Relaxed structures: F-43m HfPdSn(110) on Pnnm PtO2(010)

1 cell of HfPdSn(110) on 2 of PtO2(010), with [1-10] along [100]; the film is strained by +1.0% and +0.1% in the plane and −0.3% along its normal. The learned potential PET-MAD placed the film on the substrate, for up to three pairs of terminations. DFT then relaxed up to 6 Å on each side of the interface, with the rest of the substrate held and the rest of the film rigid, and the same atoms of each slab alone.

The interface (10 Hf, 40 O, 10 Pd, 20 Pt and 10 Sn atoms), relaxed in r2SCAN+rVV10:
90
Lattice="0 4.5014 0 -6.3087 0 0 0 0 57.6" pbc="T T F"
O -3.156 2.664 6.81
O -0.002 2.664 6.81
Pt -4.734 2.214 7.899
Pt -1.58 2.214 7.899
O -4.733 3.913 8.947
O -1.579 3.913 8.947
O -3.157 1.612 8.982
O -0.003 1.612 8.982
Pt -3.156 0.003 10.112
Pt -0.002 0.003 10.112
O -4.733 0.632 11.195
O -1.579 0.632 11.195
O -3.155 2.891 11.281
O 0 2.891 11.281
Pt -4.731 2.251 12.358
Pt -1.577 2.251 12.358
O -3.154 1.621 13.443
O 0 1.621 13.443
O -4.731 3.872 13.536
O -1.577 3.872 13.536
Pt -3.154 0 14.62
Pt 0 0 14.62
O -4.731 0.629 15.705
O -1.577 0.629 15.705
O -3.154 2.88 15.798
O 0 2.88 15.798
Pt -4.731 2.251 16.883
Pt -1.577 2.251 16.883
O -3.154 1.621 17.968
O 0 1.621 17.968
O -4.731 3.872 18.061
O -1.577 3.872 18.061
Pt -3.154 0 19.145
Pt 0 0 19.145
O -4.731 0.629 20.23
O -1.577 0.629 20.23
O -3.154 2.88 20.323
O 0 2.88 20.323
Pt -4.731 2.251 21.408
Pt -1.577 2.251 21.408
O -3.154 1.621 22.492
O 0 1.621 22.492
O -4.731 3.872 22.586
O -1.577 3.872 22.586
Pt -6.307 0.015 23.66
Pt -3.155 0.016 23.657
O -1.578 0.965 24.446
O -4.729 0.718 24.656
O -3.139 3.174 25.14
O -0.006 3.167 25.141
Pt -4.725 2.212 25.927
Pt -1.571 2.19 25.947
O -3.139 1.335 26.754
O -0.014 1.277 26.765
O -4.704 3.654 27.292
O -1.557 3.204 27.795
Pt -3.156 4.357 28.313
Pt -6.228 4.335 28.358
O -4.71 1.016 28.852
O -1.541 0.733 29.39
Hf -1.817 2.68 29.843
Sn -5.238 3.207 30.725
Pd -3.934 0.97 30.795
Pd -0.79 3.133 32.728
Sn -2.342 0.888 32.824
Hf -5.555 0.898 32.858
Pd -3.955 0.905 35.034
Sn -5.528 3.154 35.018
Hf -2.372 3.154 34.988
Hf -5.54 0.904 37.239
Sn -2.37 0.903 37.236
Pd -0.8 3.154 37.239
Pd -3.955 0.903 39.46
Sn -5.524 3.154 39.457
Hf -2.386 3.155 39.46
Hf -5.54 0.904 41.681
Sn -2.37 0.903 41.678
Pd -0.8 3.154 41.681
Pd -3.955 0.903 43.901
Sn -5.524 3.154 43.899
Hf -2.386 3.155 43.901
Hf -5.54 0.904 46.122
Sn -2.37 0.903 46.12
Pd -0.8 3.154 46.122
Pd -3.953 0.905 48.313
Sn -5.509 3.158 48.336
Hf -2.377 3.156 48.394
Hf -5.574 0.912 50.444
Pd -0.816 3.162 50.481
Sn -2.465 0.907 50.744

The strained slab of F-43m HfPdSn(110) alone (10 Hf, 10 Pd and 10 Sn atoms), relaxed in r2SCAN+rVV10:
30
Lattice="0 4.5014 0 -6.3087 0 0 0 0 33.6" pbc="T T F"
Sn -5.601 3.194 6.622
Pd -3.892 0.944 6.902
Hf -2.379 3.194 6.924
Hf -5.477 0.941 8.975
Sn -2.299 0.942 9.05
Pd -0.78 3.192 9.042
Pd -3.902 0.941 11.243
Sn -5.473 3.191 11.237
Hf -2.342 3.191 11.252
Hf -5.489 0.941 13.463
Sn -2.318 0.939 13.461
Pd -0.749 3.19 13.464
Pd -3.903 0.94 15.684
Sn -5.472 3.19 15.682
Hf -2.334 3.191 15.684
Hf -5.489 0.941 17.905
Sn -2.318 0.939 17.902
Pd -0.749 3.19 17.905
Pd -3.903 0.94 20.126
Sn -5.472 3.19 20.123
Hf -2.334 3.191 20.126
Hf -5.489 0.941 22.347
Sn -2.318 0.939 22.344
Pd -0.749 3.19 22.347
Pd -3.901 0.941 24.538
Sn -5.458 3.194 24.561
Hf -2.326 3.193 24.619
Hf -5.522 0.948 26.669
Pd -0.764 3.199 26.706
Sn -2.413 0.944 26.969
